Relaxed structures: amorphous SiO2/HfO2 with an oxide layer of 75% Te and 25% Al

Each slab has the added oxide between SiO2 below and HfO2 above. Learned potentials melted, quenched and relaxed it. DFT then relaxed only its middle, for up to 12 steps.

A slab (Al2Hf24O111Si24Te6), relaxed in r2SCAN:
167
Lattice="10.5 0 0 0 10.5 0 0 0 29" pbc="T T F"
O 7.656 1.917 5.143
O 2.867 2.865 5.107
O 5.545 3.432 5.074
O 0.218 3.483 5.069
O 0.972 0.906 5.206
O 0.403 8.743 5.263
O 8.999 10.304 5.262
O 10.279 6.094 5.38
O 8.203 4.44 5.479
Si 1.363 2.436 5.596
Si 7.058 3.302 5.691
Si 9.795 4.607 5.83
O 2.228 7.192 5.792
Si 0.024 10.211 5.784
Si 7.805 0.562 6.008
Si 4.264 2.882 5.954
Si 0.621 7.326 6.003
O 6.435 10.212 6.003
O 4.045 9.175 6.253
O 4.459 1.349 6.482
Si 3.308 7.849 6.801
Si 5.028 10.358 6.786
O 4.31 6.599 7.091
O 1.403 2.57 7.218
O 4.238 3.925 7.211
O 6.815 3.069 7.262
O 10.083 4.404 7.441
O 0.079 10.281 7.421
O 8.265 0.832 7.553
O 2.075 5.135 7.623
O 0.199 7.421 7.587
Si 3.682 5.298 7.845
Si 1.043 3.939 8.017
O 2.537 8.238 8.19
O 5.268 10.115 8.365
Si 9.358 0.05 8.474
Si 7.131 3.011 8.834
O 8.723 9.098 8.793
Si 1.129 7.863 8.882
O 8.708 2.984 9.109
O 7.443 6.999 9.44
O 6.467 1.707 9.513
O 3.983 5.309 9.453
O 0.704 3.655 9.568
O 6.681 4.417 9.551
Si 5.793 0.246 9.752
O 9.624 0.809 9.837
O 0.722 9.133 9.822
O 1.319 6.683 9.981
Si 7.838 8.481 9.981
Si 9.701 3.648 10.178
O 2.178 0.767 10.291
O 3.739 2.853 10.331
Si 7.544 5.611 10.254
O 6.694 9.551 10.325
O 9.088 5.113 10.499
Si 3.714 4.395 10.774
O 4.68 0.462 10.873
Si 1.391 10.043 10.998
Si 3.427 1.445 11.068
Si 9.551 1.097 11.425
O 2.235 4.723 11.388
O 8.598 8.312 11.408
O 9.676 2.722 11.544
Si 1.874 6.318 11.466
O 6.939 5.957 11.703
O 0.288 0.244 11.996
O 4.734 4.585 12.036
O 2.289 9.252 12.03
O 3.247 6.925 12.104
O 8.269 0.521 12.222
O 3.148 1.638 12.635
O 0.873 6.765 12.689
Si 6.066 5.151 12.77
Te 8.39 9.263 13.115
O 6.851 3.784 13.236
Hf 2.256 7.959 13.543
O 6.693 9.282 13.71
O 5.906 6.037 14.085
Al 2.95 0.968 14.191
Te 8.446 3.84 14.314
Te 2.983 4.541 14.357
O 2.21 9.949 14.608
O 7.985 2.046 14.711
O 3.362 6.477 14.867
O 2.655 2.514 15.124
O 9.772 10.37 15.068
O 4.469 0.852 15.206
O 10.301 2.82 15.249
O 4.556 4.115 15.414
O 1.086 7.715 15.38
O 1.79 4.803 15.816
O 7.642 4.558 15.923
Te 9.327 1.385 16.085
Hf 5.77 5.86 16.082
Al 4.323 2.491 16.167
Hf 0.915 9.545 16.211
Te 5.851 0.108 16.347
O 7.04 7.283 16.665
O 0.783 1.127 16.803
Hf 2.352 6.742 16.766
O 5.847 1.878 16.943
Hf 1.255 3.126 16.958
O 2.453 8.713 17.347
O 4.266 6.492 17.435
O 3.293 2.717 17.568
O 9.865 3.528 17.625
O 10.02 9.173 17.679
O 4.826 9.843 17.684
O 5.987 4.756 17.826
O 9.288 6.418 17.958
Hf 8.008 4.569 18.111
O 1.489 5.651 18.178
Te 8.008 7.815 18.288
O 7.868 2.894 18.982
O 1.297 2.885 19.099
Hf 3.337 9.419 19.126
O 1.749 0.13 19.157
O 7.064 6.437 19.294
Hf 5.051 5.98 19.362
Hf 3.192 2.518 19.537
Hf 9.789 2.66 19.558
Hf 0.264 6.354 19.58
Hf 0.152 9.608 19.573
O 1.46 8 19.72
O 4.203 7.736 19.931
O 9.483 0.739 20.021
O 4.003 0.777 20.003
O 4.008 4.334 19.986
O 9.497 4.632 20.025
O 9.364 7.876 20.023
O 0.162 2.589 21.688
O 5.411 2.588 21.686
O 0.163 6.09 21.689
O 5.413 6.091 21.688
O 0.163 9.589 21.688
O 5.413 9.589 21.689
O 2.884 2.587 21.883
O 8.134 2.587 21.882
O 2.884 6.085 21.883
O 8.135 6.086 21.884
O 2.885 9.585 21.884
O 8.134 9.586 21.884
Hf 3.997 0.836 22.171
Hf 9.248 0.836 22.17
Hf 3.998 4.336 22.171
Hf 9.25 4.336 22.172
Hf 3.999 7.836 22.173
Hf 9.249 7.837 22.172
Hf 1.412 2.585 23.272
Hf 6.662 2.585 23.272
Hf 1.412 6.085 23.274
Hf 6.663 6.085 23.273
Hf 1.413 9.583 23.273
Hf 6.662 9.584 23.272
O 0.117 0.838 23.645
O 5.366 0.84 23.644
O 0.116 4.338 23.646
O 5.367 4.339 23.643
O 0.116 7.84 23.648
O 5.366 7.839 23.647
O 2.558 0.834 23.694
O 7.808 0.834 23.694
O 2.558 4.335 23.697
O 7.808 4.335 23.696
O 2.557 7.832 23.696
O 7.807 7.834 23.695

A slab (Al2Hf24O111Si24Te6), relaxed in r2SCAN:
167
Lattice="10.5 0 0 0 10.5 0 0 0 30" pbc="T T F"
O 1.528 5.65 5.461
O 10.086 7.745 5.56
O 7.409 8.107 5.648
O 4.692 8.739 5.601
O 2.846 0.21 5.709
O 0.362 1.265 5.736
O 2.357 2.89 5.662
O 3.949 4.829 6.086
Si 0.961 7.053 6.142
O 2.122 8.178 6.08
O 8.904 10.155 6.13
Si 1.901 1.433 6.224
Si 2.369 4.428 6.215
Si 8.849 8.543 6.281
Si 3.306 9.261 6.308
O 8.444 2.309 6.361
O 6.804 4.389 6.374
Si 5.981 8.136 6.412
Si 9.491 1.085 6.581
Si 5.364 5.053 6.855
O 5.612 6.641 6.895
Si 8.04 3.655 7.185
O 9.398 4.539 7.437
O 1.598 4.3 7.671
O 0.579 6.617 7.659
O 6.166 9.104 7.72
O 1.927 1.31 7.857
O 8.875 8.168 7.855
O 3.611 9.394 7.907
O 9.86 1.13 8.169
Si 0.256 5.11 8.175
O 5.057 4.369 8.286
O 7.438 3.297 8.662
Si 4.966 9.235 8.799
Si 0.757 1.27 8.973
Si 6.1 3.816 9.385
Si 8.884 8.178 9.471
O 4.879 7.876 9.692
O 0.094 5.163 9.762
O 0.83 2.595 9.899
O 5.119 10.453 9.858
O 10.406 8.078 9.983
O 0.851 0.081 10.053
O 8.032 6.96 10.106
O 8.193 9.474 10.155
O 5.379 2.7 10.273
O 6.524 4.986 10.366
O 2.456 7.88 10.607
Si 3.998 7.777 11.056
Si 7.54 5.888 11.202
Si 0.964 7.936 11.194
O 2.987 3.234 11.285
Si 1.455 2.794 11.386
Si 10.422 5.226 11.368
Si 5.19 10.463 11.494
Si 0.471 0.161 11.65
Si 4.502 2.812 11.626
Si 8.153 9.874 11.736
O 8.859 5.126 11.752
O 4.184 6.356 11.77
O 9.392 0.424 11.944
O 6.723 0.078 11.997
O 0.593 6.564 11.961
O 4.46 9.074 11.973
O 0.612 3.964 12.096
O 4.477 1.27 12.162
O 1.297 1.422 12.239
O 0.902 9.213 12.196
O 6.661 6.211 12.524
O 5.097 3.958 12.607
Si 5.167 5.596 12.822
O 8.33 8.643 12.784
O 4.732 5.939 14.298
O 10.327 8.463 14.662
Te 8.566 8.926 14.81
O 0.464 5.328 15.01
O 2.318 7.555 15.018
Te 9.266 4.479 15.061
O 1.504 0.878 15.326
Te 2.939 2.31 15.446
O 9.735 2.743 15.496
O 8.024 7.247 15.489
Te 3.268 9.363 15.582
O 4.108 0.966 16.049
Te 0.851 7.037 16.11
Hf 4.255 6.082 16.186
O 3.64 4.121 16.293
O 4.583 8.213 16.334
Hf 0.112 1.278 16.706
O 9.38 10.187 16.75
O 8.87 5.101 16.807
O 6.051 5.653 16.88
O 1.842 2.638 17.024
O 2.236 6.069 17.039
Al 7.583 6.509 17.1
O 2.237 9.284 17.13
Hf 2.47 4.255 18.197
O 7.784 8.009 18.177
O 10.14 2.499 18.288
O 0.184 7.98 18.444
O 0.669 0.211 18.596
O 4.202 3.123 18.58
O 7.415 3.104 18.565
O 4.098 5.675 18.559
Hf 9.316 9.453 18.735
O 3.851 0.223 18.795
O 7.46 0.184 18.76
O 0.533 5.13 18.762
O 7.578 5.612 18.785
Te 5.703 9.788 18.767
Hf 9.198 4.233 18.933
Al 2.247 9.823 18.926
Hf 5.797 4.341 18.964
O 2.505 8.253 19.744
O 2.085 2.92 19.871
Hf 0.497 6.808 20.018
O 5.67 8.209 19.961
Hf 0.424 1.697 20.095
Hf 3.88 1.829 20.11
Hf 7.515 1.784 20.124
Hf 7.571 7.084 20.147
Hf 3.898 6.897 20.154
O 9.18 8.207 20.424
O 5.689 0.354 20.459
O 9.279 0.375 20.476
O 5.754 2.893 20.471
O 9.205 2.963 20.528
O 2.164 0.419 20.588
O 5.73 5.678 20.581
O 9.265 5.672 20.558
O 2.27 5.755 20.591
O 0.473 1.556 22.228
O 3.974 1.554 22.23
O 7.476 1.557 22.229
O 0.476 6.804 22.227
O 3.974 6.804 22.224
O 7.474 6.806 22.227
O 0.478 4.278 22.423
O 3.976 4.278 22.424
O 7.476 4.279 22.422
O 0.48 9.529 22.425
O 3.977 9.528 22.425
O 7.476 9.53 22.424
Hf 2.229 0.143 22.715
Hf 5.727 0.143 22.714
Hf 9.228 0.143 22.712
Hf 2.227 5.393 22.711
Hf 5.726 5.393 22.71
Hf 9.227 5.393 22.709
Hf 0.477 2.806 23.812
Hf 3.977 2.808 23.814
Hf 7.477 2.808 23.812
Hf 0.478 8.056 23.811
Hf 3.976 8.055 23.811
Hf 7.475 8.057 23.811
O 2.225 1.515 24.184
O 5.726 1.514 24.184
O 9.227 1.511 24.184
O 2.227 3.956 24.241
O 5.727 3.955 24.238
O 9.227 3.952 24.235
O 2.229 6.764 24.181
O 5.725 6.763 24.181
O 9.225 6.761 24.182
O 2.227 9.205 24.243
O 5.726 9.204 24.24
O 9.227 9.201 24.235

A slab (Al2Hf24O111Si24Te6), relaxed in r2SCAN:
167
Lattice="10.5 0 0 0 10.5 0 0 0 30" pbc="T T F"
O 2.196 9.582 5.388
O 3.457 1.497 5.527
O 4.907 9.695 5.546
O 2.229 6.995 5.673
O 3.56 4.339 5.77
O 10.252 8.343 5.903
Si 3.481 10.419 5.958
Si 1.383 8.343 6.107
O 7.583 8.795 6.158
Si 2.72 5.62 6.437
Si 3.714 2.834 6.457
Si 6.082 9.27 6.623
O 9.355 0.16 6.743
O 10.402 2.577 6.668
O 1.267 4.969 6.757
Si 9.071 9.065 6.814
O 5.261 2.635 6.977
O 6.335 0.138 7.438
Si 0.986 3.529 7.432
Si 9.438 1.567 7.524
O 5.471 8.047 7.487
O 2.467 2.821 7.554
O 3.37 10.364 7.598
O 7.912 2.169 7.677
O 3.667 6.087 7.683
O 1.453 8.596 7.713
Si 6.341 1.71 7.793
O 9.073 8.654 8.403
Si 4.519 7.212 8.495
Si 2.511 9.425 8.616
O 0.241 3.894 8.805
O 10.253 1.353 8.918
O 9.43 6.233 9.143
O 3.45 8.221 9.207
O 6.016 1.775 9.405
O 5.236 6.452 9.727
Si 9.239 7.747 9.736
O 1.717 10.228 9.719
Si 9.999 4.876 9.817
Si 0.501 0.676 10.162
O 5.383 4.011 10.512
O 8.77 4.061 10.456
O 3.735 1.769 10.629
Si 5.22 2.418 10.671
O 0.042 7.928 10.666
O 8.001 8.316 10.66
O 3.119 5.091 10.834
O 9.809 10.299 10.848
O 0.59 5.234 10.92
Si 4.707 5.424 10.873
Te 7.921 10.258 11.228
O 1.231 1.552 11.322
O 8.45 1.704 11.637
Si 1.906 5.545 11.774
Si 2.785 1.489 11.932
Si 8.692 3.282 11.874
O 1.978 7.135 12.083
O 5.749 2.059 12.179
Si 0.452 7.703 12.221
O 4.938 5.955 12.371
O 3.041 0.038 12.627
O 7.428 3.908 12.693
O 9.931 3.57 12.811
O 3.087 2.64 12.99
O 10.015 6.679 13.034
O 0.617 9.124 12.999
O 8.421 9.87 13.035
O 4.635 8.431 13.055
O 1.599 4.908 13.255
Te 10.186 0.188 13.418
Si 6.433 2.867 13.433
Al 10.32 5.06 13.64
Si 4.869 6.95 13.658
Si 3.968 9.755 13.741
O 5.19 0.186 14.156
O 6.375 6.74 14.336
O 5.59 3.971 14.368
O 7.147 1.908 14.507
Te 2.859 3.74 14.664
O 3.828 6.665 14.853
O 1.347 2.502 14.973
O 3.166 9.365 15.108
O 10.188 10.265 15.181
Al 6.378 0.568 15.317
O 9.778 4.738 15.272
Te 6.787 5.183 15.358
O 3.869 2.62 15.995
O 1.838 4.633 16.234
O 7.448 10.052 16.237
Hf 0.13 3.348 16.285
Hf 3.338 7.843 16.494
O 5.274 0.662 16.835
Te 3.405 0.995 16.811
O 5.751 5.465 16.825
O 1.502 7.295 17.048
Hf 9.398 10.067 17.002
O 9.201 2.076 17.05
O 5.192 8.263 17.241
O 9.529 8.305 17.646
O 0.627 0.264 17.879
Hf 1.705 5.599 18.012
O 3.002 9.276 18.107
Hf 6.325 9.768 18.11
O 0.923 3.468 18.233
O 3.555 6.402 18.294
O 8.169 0.284 18.588
O 3.32 1.746 18.605
Si 8.556 1.872 18.564
Hf 5.656 6.685 18.675
O 7.278 2.783 18.773
O 7.107 8.137 18.798
O 10.261 5.66 18.89
Hf 1.195 1.647 19.205
O 7.412 5.668 19.177
Hf 8.854 7.164 19.157
Te 1.568 8.978 19.302
O 9.783 2.054 19.631
O 5.307 10.462 19.658
O 5.051 4.99 19.88
O 1.92 5.271 20.073
Hf 6.836 4.039 20.244
O 2.086 0.101 20.267
Hf 0.137 4.187 20.302
Hf 4.068 1.076 20.508
O 5.04 7.48 20.455
Hf 3.61 6.075 20.73
O 2.295 7.886 20.669
O 5.317 2.597 20.834
O 1.702 2.785 20.789
O 8.774 3.871 20.845
O 9.116 7.961 20.801
O 0.121 4.389 22.428
O 3.62 4.387 22.429
O 7.123 4.389 22.428
O 0.121 9.637 22.41
O 3.618 9.636 22.41
O 7.12 9.636 22.412
O 0.123 1.866 22.619
O 3.626 1.863 22.618
O 7.125 1.865 22.62
O 0.121 7.11 22.611
O 3.623 7.111 22.613
O 7.122 7.11 22.612
Hf 1.874 2.979 22.915
Hf 5.374 2.979 22.915
Hf 8.873 2.981 22.914
Hf 1.872 8.228 22.895
Hf 5.373 8.227 22.894
Hf 8.873 8.226 22.895
Hf 0.123 0.391 23.998
Hf 3.623 0.389 23.998
Hf 7.124 0.391 23.999
Hf 0.122 5.647 24.008
Hf 3.622 5.648 24.009
Hf 7.122 5.647 24.009
O 1.874 1.541 24.434
O 5.375 1.54 24.437
O 8.873 1.539 24.436
O 1.87 4.355 24.383
O 5.372 4.356 24.383
O 8.871 4.355 24.384
O 1.871 6.797 24.428
O 5.372 6.797 24.43
O 8.872 6.796 24.43
O 1.874 9.602 24.363
O 5.371 9.602 24.361
O 8.875 9.6 24.363

A slab (Al2Hf24O111Si24Te6), relaxed in r2SCAN:
167
Lattice="10.5 0 0 0 10.5 0 0 0 30" pbc="T T F"
O 2.8 1.732 5.454
O 3.78 4.45 5.547
O 2.109 9.531 5.686
O 5.702 6.305 5.802
O 2.849 6.98 5.879
Si 3.501 2.99 6.236
Si 4.111 5.93 6.198
O 8.087 7.658 6.272
Si 2.239 0.499 6.385
Si 1.842 8.138 6.528
O 0.204 7.961 6.585
O 4.866 2.257 6.726
O 8.111 5.045 6.675
Si 7.133 6.383 6.674
O 0.777 1.049 6.811
O 9.102 10.183 6.79
Si 9.228 8.556 7.042
O 8.94 2.442 7.099
Si 9.775 1.052 7.399
O 2.535 3.349 7.501
O 3.264 0.193 7.666
Si 8.142 3.76 7.7
O 4.159 5.885 7.822
O 6.579 3.515 7.978
O 2.259 8.384 8.097
Si 5.511 2.351 8.201
O 6.653 6.576 8.216
O 4.837 8.443 8.23
O 8.918 8.432 8.632
Si 3.508 9.333 8.56
Si 5.133 6.892 8.665
O 6.283 1.079 8.846
O 9.939 0.973 9.019
Si 2.794 3.078 9.07
O 8.663 4.085 9.211
O 4.367 2.756 9.269
O 1.934 1.799 9.511
O 6.874 9.368 10.009
Si 0.524 1.376 10.12
O 2.423 4.299 10.098
Si 8.297 8.639 10.11
O 3.326 9.592 10.121
O 5.044 6.625 10.215
Si 6.449 0.405 10.306
Si 9.341 3.968 10.684
O 10.391 2.707 10.824
O 8.267 7.198 10.818
O 7.562 1.361 10.937
O 0.824 0.07 11.019
O 10.035 5.353 11.131
O 9.056 9.585 11.239
O 5.201 0.324 11.319
Si 4.013 9.762 11.58
Si 2.76 4.474 11.683
Si 9.441 6.693 11.838
Si 4.791 6.769 11.802
O 0.207 7.785 11.803
O 8.295 3.642 11.92
Si 0.044 9.415 11.872
O 3.443 5.885 12.02
O 4.485 8.327 12.117
O 3.538 3.124 12.268
Te 8.372 1.862 12.595
O 6 6.288 12.698
O 3.011 10.322 12.689
O 1.577 4.287 12.848
O 8.786 6.569 13.304
O 6.697 1.918 13.446
O 0.479 9.838 13.388
Si 2.476 3.066 13.539
O 1.609 1.718 13.723
Si 1.876 0.116 13.797
Al 7.124 6.899 13.844
O 6.93 8.552 14.462
O 8.816 2.283 14.74
O 3.257 3.423 14.909
Te 1.207 6.726 15.124
O 2.38 10.112 15.239
Te 7.014 1.967 15.457
O 0.57 5.027 15.498
O 3.006 6.111 15.529
O 6.425 6.453 15.571
O 6.841 3.809 15.659
Si 6.501 8.139 15.969
Te 2.837 4.421 16.528
O 5.08 8.779 16.49
Te 9.659 3.333 16.562
Al 6.223 5.081 16.705
O 0.7 2.325 16.776
O 0.992 7.513 16.768
Hf 3.469 10.002 16.877
O 8.3 1.951 17.047
O 7.702 8.168 17.031
O 4.427 1.156 17.078
O 4.605 4.548 17.07
O 6.851 5.616 18.291
O 2.927 8.535 18.444
O 2.347 0.404 18.464
O 9.709 3.32 18.595
O 2.518 5.75 18.643
O 6.387 3.099 18.669
O 9.845 5.982 18.655
O 9.895 8.502 18.683
O 6.42 0.575 18.841
O 2.845 2.962 18.762
Hf 8.197 7.351 18.806
O 9.792 0.774 18.893
Hf 1.009 1.958 18.933
Hf 4.714 1.998 18.936
Hf 0.999 7.241 18.874
Te 4.522 7.289 18.999
O 6.262 8.08 19.148
Hf 8.038 1.902 19.156
Hf 6.431 4.594 20.143
Hf 2.763 4.491 20.214
Hf 9.798 4.71 20.238
Hf 9.864 9.812 20.247
Hf 2.715 9.896 20.224
Hf 6.355 9.763 20.319
O 0.978 3.455 20.374
O 4.631 3.568 20.395
O 1.147 8.664 20.416
O 4.389 8.664 20.433
O 8.137 8.734 20.41
O 8.091 3.448 20.524
O 4.606 6.055 20.548
O 4.45 0.746 20.57
O 8.038 6.015 20.63
O 1.125 0.768 20.698
O 1.003 6.008 20.683
O 8.041 0.688 20.781
O 2.8 4.873 22.348
O 6.3 4.872 22.35
O 2.8 10.121 22.348
O 6.299 10.122 22.349
O 9.799 10.123 22.348
O 9.8 4.874 22.351
O 2.8 2.149 22.544
O 6.301 2.15 22.546
O 9.8 2.15 22.545
O 2.8 7.4 22.546
O 6.301 7.399 22.545
O 9.801 7.401 22.542
Hf 1.049 1.037 22.83
Hf 4.55 1.036 22.833
Hf 8.049 1.038 22.833
Hf 1.05 6.287 22.833
Hf 4.55 6.287 22.833
Hf 8.051 6.287 22.833
Hf 2.8 3.623 23.931
Hf 6.3 3.624 23.934
Hf 9.8 3.623 23.934
Hf 2.801 8.873 23.933
Hf 6.302 8.872 23.933
Hf 9.801 8.872 23.931
O 1.053 4.917 24.305
O 4.546 4.917 24.306
O 8.047 4.919 24.308
O 1.048 10.167 24.304
O 4.55 10.167 24.306
O 8.049 10.167 24.306
O 1.049 2.476 24.356
O 4.55 2.477 24.357
O 8.051 2.478 24.358
O 1.049 7.727 24.358
O 4.551 7.727 24.358
O 8.053 7.726 24.358

A slab (Al2Hf24O111Si24Te6), relaxed in r2SCAN:
167
Lattice="10.5 0 0 0 10.5 0 0 0 30" pbc="T T F"
O 2.996 5.014 5.207
O 5.246 6.572 5.548
O 5.366 3.873 5.608
Si 4.455 5.193 5.91
O 7.318 8.254 6.143
O 0.257 4.085 6.172
O 7.016 1.911 6.347
Si 1.819 4.564 6.275
O 10.146 8.079 6.497
Si 5.887 7.631 6.633
O 3.101 0.407 6.728
O 2.465 3.141 6.796
Si 5.922 2.995 6.868
O 1.563 6.036 6.938
O 4.772 8.794 6.886
Si 8.675 8.676 6.98
O 8.685 10.321 7.029
O 2.119 8.527 7.314
Si 8.118 1.306 7.381
Si 0.922 7.451 7.377
Si 3.167 1.871 7.476
O 9.255 2.443 7.492
Si 3.418 9.474 7.461
O 4.739 2.2 7.624
Si 10.026 3.853 7.625
O 4.248 5.209 7.568
O 6.521 4.073 7.959
O 9.201 5.213 8.025
O 6.17 6.789 8.006
O 8.483 7.932 8.406
Si 5.619 5.339 8.478
O 7.323 1.287 8.795
O 0.644 3.569 8.779
O 2.486 1.594 8.932
Si 9.276 6.598 8.924
O 0.328 7.123 8.871
O 3.622 9.763 9.064
Si 1.805 2.902 9.706
O 5.208 5.301 9.998
O 2.926 3.994 10.114
Si 7.888 1.836 10.248
O 7.898 3.489 10.307
O 8.939 5.984 10.391
Si 2.739 9.626 10.446
O 9.368 1.162 10.493
O 1.24 10.288 10.521
O 2.543 8.076 10.939
Si 4.096 4.685 11.004
O 1.139 2.341 11.057
Si 0.323 0.953 11.221
Si 8.161 4.797 11.27
O 6.871 1.266 11.367
O 5.893 8.536 11.469
O 3.772 10.278 11.524
O 6.96 5.866 11.839
O 4.886 3.633 11.948
O 3.545 5.869 11.943
Te 7.5 7.714 12.104
Si 2.866 7.294 12.345
Si 4.81 9.389 12.398
O 8.758 4.175 12.606
O 0.153 0.669 12.796
Si 6.731 1.079 12.967
O 3.952 8.241 13.156
O 1.65 7.004 13.317
O 5.616 10.456 13.289
O 8.156 0.736 13.588
O 6.324 2.438 13.737
O 9.516 9.043 13.743
Si 9.616 0.143 13.927
Te 5.031 3.818 13.947
O 7.172 8.116 13.895
O 8.887 6.428 14.01
Al 8.252 4.809 14.157
O 6.469 4.903 14.428
Si 8.846 7.898 14.718
Al 1.176 6.474 14.878
O 0.857 4.746 15.043
O 10.013 0.528 15.431
O 10.425 7.557 15.529
O 8.852 4.087 15.627
O 4.792 2.778 15.74
O 6.309 0.346 16.246
Si 10.347 4.239 16.21
O 2.47 6.617 16.174
O 8.266 8.358 16.224
Te 6.274 2.155 16.751
Te 3.055 4.954 16.861
O 0.313 2.85 16.953
O 0.005 5.499 17.309
Hf 10.212 0.99 17.358
O 4.676 5.509 17.542
Hf 10.015 7.816 17.499
O 0.823 9.553 17.541
Hf 7.019 9.525 17.641
Te 6.829 5.795 17.74
Te 2.916 9.626 17.738
O 8.319 0.906 17.933
O 6.121 7.586 17.954
O 5.114 1.904 18.198
O 4.862 9.655 18.359
O 8.52 6.492 18.492
O 2.257 4.864 18.614
O 8.751 8.959 18.62
O 2.917 8.088 18.876
O 9.063 3.849 19.026
O 2.802 0.518 19.073
O 6.476 4.894 19.343
Hf 0.013 5.135 19.342
O 10.474 0.82 19.421
O 0.246 7.282 19.381
O 6.778 10.158 19.643
Hf 5.01 7.966 19.834
Hf 5.136 0.893 19.942
Hf 8.516 0.708 20.184
O 6.808 2.084 20.342
O 1.433 2.912 20.405
Hf 8.582 7.684 20.366
Hf 7.826 3.842 20.524
Hf 2.865 4.165 20.517
O 6.702 7.383 20.474
Hf 1.949 7.536 20.649
Hf 1.54 0.823 20.66
O 3.907 6.402 20.723
O 4.082 2.47 20.915
O 1.374 5.592 20.9
O 9.171 5.76 20.933
O 1.423 9.398 21
O 4.444 9.55 20.953
O 9.229 2.409 21.09
O 9.173 9.504 21.064
O 2.827 0.73 22.616
O 8.078 0.73 22.606
O 2.828 4.209 22.615
O 8.079 4.207 22.607
O 2.84 7.718 22.611
O 8.091 7.719 22.602
O 0.108 0.721 22.812
O 5.356 0.72 22.811
O 0.108 4.214 22.813
O 5.357 4.214 22.811
O 0.118 7.717 22.802
O 5.367 7.718 22.799
Hf 4.239 2.468 23.102
Hf 9.491 2.466 23.096
Hf 4.252 5.967 23.093
Hf 9.504 5.965 23.089
Hf 4.251 9.468 23.095
Hf 9.504 9.467 23.087
Hf 1.581 0.718 24.203
Hf 6.834 0.719 24.194
Hf 1.583 4.213 24.202
Hf 6.835 4.214 24.195
Hf 1.589 7.716 24.196
Hf 6.841 7.717 24.187
O 0.434 2.466 24.625
O 2.877 2.469 24.584
O 5.686 2.468 24.624
O 8.128 2.468 24.575
O 0.445 5.97 24.62
O 2.886 5.966 24.566
O 5.696 5.971 24.616
O 8.136 5.966 24.557
O 0.444 9.464 24.618
O 2.885 9.469 24.567
O 5.697 9.465 24.617
O 8.136 9.47 24.556
